Relaxed structures from a DFT study of Mo on Si's site in a stack of amorphous SiO2 between Mo(110) electrodes with 1.8 more O per nm²

They can include metastable forms and reference structures, such as a clean host or a free molecule. Learned potentials proposed many of the starting structures, and made any amorphous part.

A periodic cell (Mo81O88Si41), relaxed in r2SCAN:
210
Lattice="10.3305 0 0 -0.961 10.8722 0 0.6395 -0.0669 28.3016" pbc="T T T"
Mo 0.233 2.447 0.021
Mo 0.123 5.134 0.006
Mo 2.951 1.71 0.108
Mo 7.996 3.088 0.07
Mo 5.329 3.757 0.082
Mo 2.776 4.278 0.074
Mo 7.746 5.86 0.145
Mo 5.11 6.427 0.07
Mo 2.454 7.173 0.075
Mo -0.114 7.762 0.115
Mo 7.384 8.539 0.081
Mo -0.467 10.698 0.075
Mo 8.152 0.46 0.158
Mo 2.095 9.835 0.177
Mo 1.452 3.405 2.248
Mo 3.878 5.447 2.218
Mo 8.903 6.784 2.243
Mo 6.23 7.502 2.209
Mo 8.674 9.503 2.219
Mo 6.007 10.242 2.215
Mo 3.419 10.856 2.2
Mo 1.667 0.714 2.295
Mo 9.361 1.373 2.25
Mo 6.725 2.083 2.273
Mo 4.138 2.712 2.271
Mo 9.138 4.084 2.269
Mo 6.513 4.768 2.259
Mo 1.215 6.108 2.276
Mo 3.625 8.153 2.259
Mo 0.981 8.853 2.259
Mo 8.177 0.362 4.485
Mo 5.55 1.026 4.483
Mo 2.888 1.705 4.493
Mo 0.231 2.407 4.535
Mo 7.955 3.056 4.5
Mo 5.301 3.746 4.518
Mo 2.657 4.41 4.494
Mo 0.014 5.093 4.509
Mo 7.697 5.776 4.495
Mo 5.056 6.452 4.479
Mo 2.428 7.123 4.47
Mo -0.232 7.811 4.483
Mo 7.446 8.512 4.454
Mo 4.829 9.166 4.465
Mo 2.175 9.864 4.484
Mo -0.486 10.572 4.495
Mo 4.33 0.001 6.634
Mo 0.984 8.856 6.634
Mo 1.438 3.388 6.744
Mo 6.498 4.726 6.743
Mo 3.834 5.44 6.746
Mo 1.194 6.093 6.739
Mo 8.884 6.82 6.692
Mo 6.282 7.472 6.703
Mo 3.606 8.139 6.694
Mo 8.66 9.526 6.713
Mo 5.997 10.175 6.718
Mo 1.646 0.724 6.757
Mo 9.356 1.373 6.833
Mo 6.71 2.03 6.787
Mo 4.08 2.71 6.753
Mo 9.105 4.082 6.813
Mo 2.976 1.629 8.842
Mo -0.037 5.064 8.842
Mo 5.098 6.488 8.778
Mo 4.776 9.217 8.799
Mo 2.188 9.925 8.779
Mo 8.238 0.279 8.925
Mo 5.605 1.036 8.924
Mo 2.385 7.274 8.901
Mo -0.285 7.818 8.851
Mo -0.423 10.354 8.908
Mo 2.544 4.338 9
Mo 7.326 8.546 8.996
Mo 5.229 3.884 9.106
Mo 7.652 5.754 9.089
Mo 0.189 2.478 9.162
Mo 7.896 3.092 9.159
O 7.141 1.463 10.139
O 1.938 2.699 10.149
O 9.369 6.313 10.341
O 9.784 0.401 10.45
O 3.877 7.16 10.416
Si 1.071 8.738 10.784
Si 4.003 5.57 10.892
O 7.097 8.439 10.929
O 9.525 3.076 11.05
Mo 6.441 4.676 11.165
O 2.449 5.121 11.24
O 1.732 9.882 11.751
Si 9.774 6.55 11.935
O 0.577 7.69 11.969
Si 9.747 0.34 12.099
O 5.044 5.572 12.139
Si 7.619 8.454 12.441
O 7.525 3.792 12.457
O 0.132 5.191 12.489
O 0.822 0.896 12.622
Si 8.876 2.909 12.57
Si 1.691 4.72 12.622
O 8.641 9.7 12.621
O 8.581 1.292 12.685
O 8.455 7.064 12.726
O 4.044 9.798 12.87
O 1.996 3.183 12.97
Si 2.475 10.105 13.16
O 6.416 8.653 13.492
O 3.179 0.786 13.617
Si 1.83 1.685 13.581
O 2.386 5.64 13.732
Si 5.103 9.396 14.036
O 9.579 3.237 14.076
O 1.982 9.104 14.359
O 5.408 10.812 14.752
O 1.235 1.886 15.082
O 4.371 8.372 15.052
O 5.491 2.506 15.275
Si 2.39 5.369 15.325
Si 0.18 3.092 15.437
Si 2.83 8.369 15.552
O 1.08 4.455 15.691
O 3.794 4.626 15.655
Si 6.26 1.148 15.784
O 2.325 6.871 15.943
O 7.761 1.502 16.21
Si 4.965 3.701 16.257
O 6.3 4.525 16.741
O 9.787 2.729 16.878
O 2.74 9.271 16.887
O 5.505 0.685 17.141
O 5.228 6.842 17.323
Si 8.727 1.615 17.482
O 4.312 3.02 17.578
O 0.353 9.806 17.729
O 9.434 0.2 17.794
Si 6.396 5.749 17.794
O 7.943 6.216 18.037
Si 1.908 10.033 18.021
Si 4.551 1.534 18.143
O 3.15 0.749 18.16
Si 9.384 10.065 18.641
Si 4.462 6.669 18.781
O 8.688 8.614 18.831
O 7.865 1.861 18.882
O 2.891 6.239 18.876
O 0.177 6.649 19.087
Si 8.905 7.031 19.098
O 5.57 5.509 19.225
O 2.291 9.418 19.446
O 4.717 8.05 19.541
O 5.298 1.619 19.576
Si 1.588 6.328 19.88
Si 6.814 1.184 19.961
O 5.867 10.421 19.995
O 9.791 10.722 20.079
O 8.336 6.715 20.575
O 1.404 4.939 20.697
Si 5.221 9.086 20.655
O 1.975 7.43 21.008
Si 2.355 9.007 20.991
O 7.099 1.664 21.483
O 6.392 8.375 21.51
O 3.859 9.357 21.53
Si -0.186 10.548 21.659
Si 7.357 7.095 21.785
O 1.215 9.762 21.839
Si 1.271 4.385 22.206
O 6.466 5.827 22.185
O 10.272 3.449 22.328
O 8.861 9.779 22.285
O 0.996 1.054 22.471
O 2.517 3.393 22.617
Si 7.391 1.549 23.062
O 8.228 7.446 23.106
Si 10.341 2.089 23.229
O 4.887 4.199 23.245
O 8.956 1.261 23.315
O 1.242 5.604 23.283
Si 5.765 5.498 23.588
Si 8.405 8.966 23.602
O 7.195 2.976 23.767
Si 3.56 3.534 23.845
O 6.482 0.459 23.852
O 4.83 6.695 24.101
O 7.07 9.38 24.423
O 9.678 9.069 24.606
O 3.978 2.249 24.746
O 0.446 2.55 24.728
O 4.357 9.106 24.741
O 6.833 5.237 24.803
Si 1.757 5.649 24.84
O 2.946 4.558 24.931
Si 5.663 10.081 24.888
O 2.439 7.133 25.096
Si 7.222 3.718 25.183
Si 4.028 7.577 25.181
O 0.462 5.07 25.703
O 8.634 3.55 25.976
O 6.048 3.103 26.145
Si 10.35 3.452 26.056
Si 9.767 8.992 26.185
Si 4.492 2.375 26.322
O 5.711 10.462 26.475
O 4.594 7.41 26.737
O 0.906 9.281 26.838
O 9.277 7.569 26.851
O 8.809 10.077 26.978
O 2.455 5.54 27.249
Mo 6.135 0.847 28.249
Mo 5.462 9.089 28.167

A periodic cell (Mo81O88Si41), relaxed in r2SCAN:
210
Lattice="10.3305 0 0 -0.961 10.8722 0 0.6395 -0.0669 28.3016" pbc="T T T"
Mo 0.241 2.433 0.024
Mo 0.132 5.124 0.008
Mo 2.957 1.71 0.102
Mo 8.002 3.084 0.079
Mo 5.342 3.745 0.087
Mo 2.786 4.27 0.09
Mo 7.754 5.853 0.135
Mo 5.124 6.426 0.084
Mo 2.453 7.17 0.091
Mo -0.087 7.762 0.123
Mo 7.382 8.539 0.088
Mo -0.45 10.683 0.073
Mo 8.154 0.445 0.162
Mo 2.112 9.846 0.202
Mo 3.883 5.433 2.227
Mo 8.909 6.773 2.24
Mo 6.234 7.481 2.224
Mo 8.671 9.493 2.222
Mo 6.014 10.23 2.229
Mo 3.425 10.849 2.205
Mo 1.671 0.702 2.301
Mo 9.37 1.363 2.253
Mo 6.731 2.073 2.28
Mo 4.144 2.697 2.281
Mo 1.458 3.395 2.255
Mo 9.141 4.074 2.268
Mo 6.519 4.753 2.269
Mo 1.22 6.099 2.288
Mo 3.632 8.141 2.269
Mo 0.985 8.848 2.27
Mo 8.183 0.348 4.49
Mo 5.555 1.021 4.509
Mo 2.899 1.69 4.505
Mo 0.233 2.406 4.533
Mo 7.958 3.045 4.512
Mo 5.303 3.734 4.521
Mo 2.665 4.398 4.499
Mo 0.016 5.087 4.508
Mo 7.699 5.757 4.507
Mo 5.064 6.441 4.485
Mo 2.435 7.107 4.48
Mo -0.235 7.806 4.487
Mo 7.463 8.498 4.459
Mo 4.829 9.162 4.479
Mo 2.184 9.847 4.488
Mo -0.474 10.566 4.505
Mo 0.99 8.855 6.643
Mo 4.35 -0.011 6.681
Mo 1.634 0.702 6.732
Mo 1.195 6.091 6.723
Mo 8.89 6.812 6.694
Mo 6.276 7.463 6.709
Mo 3.617 8.123 6.707
Mo 8.64 9.527 6.731
Mo 6.024 10.152 6.709
Mo 9.349 1.359 6.819
Mo 6.715 2.017 6.789
Mo 4.065 2.699 6.762
Mo 1.439 3.363 6.75
Mo 9.116 4.065 6.828
Mo 6.495 4.699 6.773
Mo 3.845 5.4 6.761
Mo 0.019 5.106 8.835
Mo 5.119 6.442 8.767
Mo -0.283 7.828 8.846
Mo 2.152 9.897 8.768
Mo 8.197 0.374 8.916
Mo 5.631 0.902 8.881
Mo 2.949 1.629 8.908
Mo 2.377 7.266 8.902
Mo 4.766 9.152 8.873
Mo -0.427 10.39 8.912
Mo 2.537 4.435 8.986
Mo 7.658 5.776 9.049
Mo 7.337 8.52 8.988
Mo 0.25 2.459 9.146
Mo 7.976 3.104 9.164
Mo 5.362 3.715 9.277
O 4.538 2.023 10.105
O 1.957 2.825 10.16
O 9.396 6.324 10.324
O 3.949 7.299 10.372
O 9.733 0.389 10.453
Si 1.045 8.743 10.782
Si 4.051 5.704 10.895
O 7.107 8.509 10.93
O 9.438 3.072 10.979
Mo 6.478 4.74 11.173
O 2.514 5.231 11.262
O 1.732 9.894 11.726
Si 9.784 6.556 11.92
O 0.582 7.7 11.983
Si 9.73 0.353 12.098
O 5.106 5.712 12.128
O 0.156 5.185 12.442
Si 7.626 8.477 12.441
O 7.549 3.858 12.494
O 0.8 0.958 12.591
O 8.548 1.314 12.649
Si 8.863 2.933 12.555
Si 1.728 4.759 12.608
O 8.458 7.075 12.701
O 8.647 9.724 12.658
O 2.032 3.218 12.942
O 4.045 9.802 12.855
Si 2.476 10.116 13.136
Si 1.841 1.718 13.545
O 6.421 8.666 13.494
O 3.174 0.797 13.579
O 2.377 5.672 13.749
O 9.603 3.231 14.046
Si 5.098 9.4 14.029
O 1.98 9.118 14.339
O 5.389 10.817 14.751
O 4.361 8.374 15.039
O 1.263 1.911 15.055
O 5.47 2.509 15.276
Si 2.379 5.388 15.338
Si 0.19 3.097 15.419
Si 2.821 8.385 15.54
O 1.067 4.47 15.692
O 3.781 4.639 15.666
Si 6.244 1.154 15.784
O 2.313 6.892 15.953
O 7.747 1.511 16.203
Si 4.95 3.706 16.261
O 6.293 4.522 16.739
O 9.791 2.716 16.853
O 2.733 9.303 16.865
O 5.499 0.694 17.147
O 5.226 6.84 17.313
Si 8.722 1.614 17.469
O 4.299 3.026 17.583
O 0.346 9.83 17.716
O 9.416 0.194 17.786
Si 6.396 5.75 17.788
O 7.945 6.213 18.024
Si 1.903 10.041 18.016
O 3.152 0.752 18.188
Si 4.549 1.544 18.154
Si 9.377 10.067 18.633
Si 4.462 6.672 18.773
O 8.696 8.609 18.819
O 7.869 1.872 18.874
O 2.893 6.237 18.875
O 0.178 6.641 19.09
Si 8.906 7.025 19.09
O 5.573 5.517 19.222
O 2.273 9.391 19.427
O 4.716 8.06 19.521
O 5.307 1.638 19.581
Si 1.591 6.323 19.883
Si 6.822 1.193 19.956
O 5.867 10.43 19.978
O 9.777 10.719 20.076
O 8.325 6.71 20.561
Si 5.22 9.096 20.637
O 1.411 4.935 20.703
O 1.981 7.424 21.012
Si 2.352 9.003 20.978
O 7.112 1.66 21.482
O 6.39 8.383 21.491
O 3.856 9.367 21.509
Si -0.189 10.545 21.655
Si 7.344 7.094 21.769
O 1.214 9.762 21.824
Si 1.279 4.379 22.212
O 6.441 5.836 22.171
O 10.278 3.445 22.331
O 8.866 9.773 22.292
O 0.998 1.051 22.465
O 2.525 3.387 22.621
Si 7.397 1.541 23.063
O 8.216 7.437 23.089
Si 10.346 2.084 23.23
O 8.962 1.255 23.317
O 4.895 4.196 23.253
O 1.248 5.595 23.292
Si 5.769 5.499 23.587
Si 8.4 8.951 23.6
O 6.485 0.45 23.849
O 7.197 2.965 23.77
Si 3.569 3.525 23.851
O 4.837 6.689 24.121
O 7.066 9.368 24.419
O 9.666 9.026 24.612
O 3.991 2.238 24.745
O 0.452 2.544 24.729
O 4.354 9.101 24.744
O 6.859 5.24 24.783
Si 1.766 5.638 24.849
O 2.952 4.546 24.939
Si 5.663 10.074 24.888
O 2.444 7.122 25.108
Si 7.231 3.721 25.179
Si 4.03 7.573 25.195
O 0.473 5.061 25.717
O 8.64 3.547 25.976
O 6.046 3.129 26.142
Si 10.356 3.439 26.062
Si 9.753 8.957 26.191
Si 4.512 2.359 26.321
O 5.714 10.456 26.475
O 4.593 7.418 26.754
O 0.894 9.248 26.83
O 9.262 7.54 26.874
O 8.806 10.052 26.983
O 2.474 5.526 27.261
Mo 5.495 9.077 28.171
Mo 6.144 0.839 28.26

A periodic cell (Mo80O88Si42), relaxed in r2SCAN:
210
Lattice="10.3305 0 0 -0.961 10.8722 0 0.6395 -0.0669 28.3016" pbc="T T T"
Mo 8.035 3.104 0.045
Mo 2.812 4.291 0.05
Mo 5.157 6.438 0.032
Mo 2.492 7.19 0.049
Mo 7.421 8.557 0.048
Mo -0.423 10.684 0.04
Mo 8.2 0.469 0.122
Mo 2.994 1.714 0.094
Mo 5.363 3.769 0.054
Mo 7.788 5.878 0.098
Mo -0.051 7.789 0.075
Mo 2.148 9.856 0.152
Mo 9.413 1.383 2.212
Mo 6.771 2.095 2.234
Mo 4.185 2.727 2.241
Mo 1.495 3.42 2.218
Mo 9.184 4.101 2.228
Mo 6.555 4.782 2.223
Mo 3.92 5.46 2.19
Mo 1.261 6.124 2.244
Mo 8.95 6.801 2.199
Mo 6.277 7.51 2.182
Mo 3.673 8.165 2.225
Mo 1.026 8.863 2.235
Mo 8.725 9.523 2.178
Mo 6.057 10.251 2.185
Mo 3.465 10.865 2.171
Mo 1.718 0.725 2.264
Mo 8.232 0.378 4.443
Mo 5.598 1.045 4.447
Mo 8.008 3.08 4.447
Mo 7.748 5.801 4.447
Mo 5.099 6.476 4.443
Mo 2.481 7.145 4.449
Mo -0.17 7.837 4.443
Mo 7.504 8.524 4.422
Mo 4.876 9.191 4.428
Mo 2.943 1.714 4.452
Mo 0.29 2.425 4.483
Mo 5.352 3.762 4.482
Mo 2.713 4.428 4.459
Mo 0.068 5.122 4.476
Mo 2.237 9.878 4.457
Mo -0.425 10.582 4.46
Mo 4.391 0.022 6.61
Mo 6.328 7.514 6.639
Mo 1.048 8.857 6.636
Mo 1.723 0.728 6.703
Mo 9.419 1.392 6.747
Mo 6.776 2.065 6.745
Mo 4.143 2.729 6.744
Mo 1.494 3.415 6.701
Mo 9.162 4.125 6.724
Mo 6.537 4.766 6.665
Mo 3.889 5.462 6.723
Mo 1.256 6.126 6.724
Mo 8.931 6.835 6.668
Mo 3.67 8.156 6.681
Mo 8.736 9.543 6.667
Mo 6.063 10.201 6.666
Mo 4.856 9.267 8.74
Mo 3.061 1.644 8.818
Mo -0.007 5.083 8.816
Mo 7.721 5.865 8.838
Mo 5.16 6.473 8.777
Mo -0.216 7.886 8.838
Mo 2.251 9.921 8.776
Mo 8.325 0.315 8.869
Mo 5.655 1.042 8.899
Mo 0.229 2.527 8.943
Mo 7.407 8.58 8.947
Mo -0.357 10.409 8.864
Mo 7.882 3.138 8.974
Mo 2.618 4.357 8.989
Mo 2.517 7.28 8.955
Mo 5.323 3.978 9.085
O 1.892 2.701 10.047
O 7.245 1.531 10.057
O 9.908 0.709 10.335
O 9.359 6.311 10.29
O 4.096 6.978 10.519
Si 1.199 8.706 10.817
O 7.051 8.319 10.852
Si 4.287 5.381 10.973
O 2.68 5 11.295
Si 6.389 3.997 11.692
O 1.712 9.879 11.839
Si 9.782 6.516 11.884
O 0.658 7.603 11.916
Si 9.758 0.579 11.976
O 8.057 4.37 11.993
O 5.298 5.152 12.251
O 0.206 5.14 12.375
Si 7.583 8.535 12.351
O 8.36 9.965 12.402
O 8.822 1.756 12.519
O 0.868 0.824 12.6
Si 1.761 4.7 12.603
O 8.558 7.246 12.688
O 6.562 2.914 12.997
O 1.946 3.155 13.011
O 3.994 9.905 12.985
Si 8.199 3.126 13.108
Si 2.408 10.129 13.268
O 6.374 8.674 13.424
Si 1.707 1.688 13.645
O 3.039 0.769 13.826
O 2.373 5.595 13.784
Si 5.085 9.388 14.073
O 1.941 9.054 14.411
O 9.056 3.467 14.479
O 5.44 10.739 14.894
O 0.874 1.946 15.023
O 4.348 8.317 15.042
O 5.357 2.391 15.421
Si 2.309 5.327 15.375
Si 10.276 3.182 15.572
Si 2.817 8.32 15.579
O 0.941 4.485 15.73
O 3.659 4.514 15.768
Si 6.212 1.085 15.909
O 2.298 6.832 15.985
O 7.708 1.524 16.295
Si 4.87 3.629 16.358
O 6.22 4.478 16.758
O 2.74 9.232 16.914
O 9.709 2.765 17.063
O 5.51 0.623 17.295
O 5.189 6.811 17.315
Si 8.662 1.606 17.583
O 4.288 2.982 17.728
O 0.32 9.794 17.701
O 9.381 0.186 17.841
Si 6.355 5.718 17.791
O 7.907 6.182 18.016
Si 1.876 9.988 18.032
O 3.113 0.702 18.199
Si 4.516 1.482 18.257
Si 9.362 10.037 18.637
Si 4.428 6.649 18.776
O 8.675 8.579 18.814
O 2.862 6.205 18.871
O 7.792 1.831 18.966
O 0.15 6.6 19.063
Si 8.881 6.992 19.073
O 5.543 5.503 19.234
O 4.672 8.04 19.521
O 2.22 9.358 19.459
O 5.226 1.548 19.708
Si 1.554 6.28 19.868
Si 6.761 1.136 20.041
O 5.84 10.379 20.059
O 9.795 10.681 20.073
O 8.319 6.678 20.552
O 1.377 4.886 20.679
Si 5.18 9.033 20.673
O 1.93 7.37 21.012
Si 2.308 8.946 21.003
O 7.095 1.638 21.537
O 6.347 8.298 21.508
O 3.813 9.29 21.543
Si -0.207 10.511 21.657
Si 7.348 7.045 21.77
O 1.176 9.701 21.861
Si 1.264 4.345 22.194
O 6.49 5.76 22.182
O 10.267 3.408 22.328
O 8.816 9.763 22.26
O 0.987 1.014 22.471
O 2.519 3.363 22.602
Si 7.404 1.538 23.105
O 8.223 7.416 23.082
Si 10.347 2.057 23.239
O 4.894 4.169 23.239
O 1.239 5.571 23.265
O 8.964 1.231 23.364
Si 5.768 5.469 23.582
Si 8.387 8.937 23.578
O 7.229 2.984 23.77
Si 3.563 3.507 23.83
O 6.477 0.465 23.889
O 4.838 6.684 24.064
O 7.055 9.349 24.402
O 9.669 9.042 24.567
O 3.989 2.228 24.733
O 0.474 2.539 24.726
O 4.355 9.096 24.73
O 6.822 5.231 24.815
Si 1.77 5.633 24.817
O 2.953 4.539 24.911
Si 5.663 10.062 24.885
O 2.452 7.117 25.062
Si 7.245 3.72 25.188
Si 4.04 7.559 25.156
O 0.484 5.066 25.698
O 8.661 3.558 25.971
O 6.079 3.07 26.135
Si 10.378 3.445 26.05
Si 9.784 8.98 26.145
Si 4.512 2.36 26.304
O 5.733 10.446 26.467
O 4.62 7.395 26.706
O 9.299 7.562 26.83
O 0.928 9.27 26.776
O 8.837 10.076 26.937
O 2.496 5.551 27.224
Mo 5.523 9.095 28.15
Mo 6.188 0.862 28.224
Mo 0.916 2.382 28.295
Mo 0.802 5.071 28.278
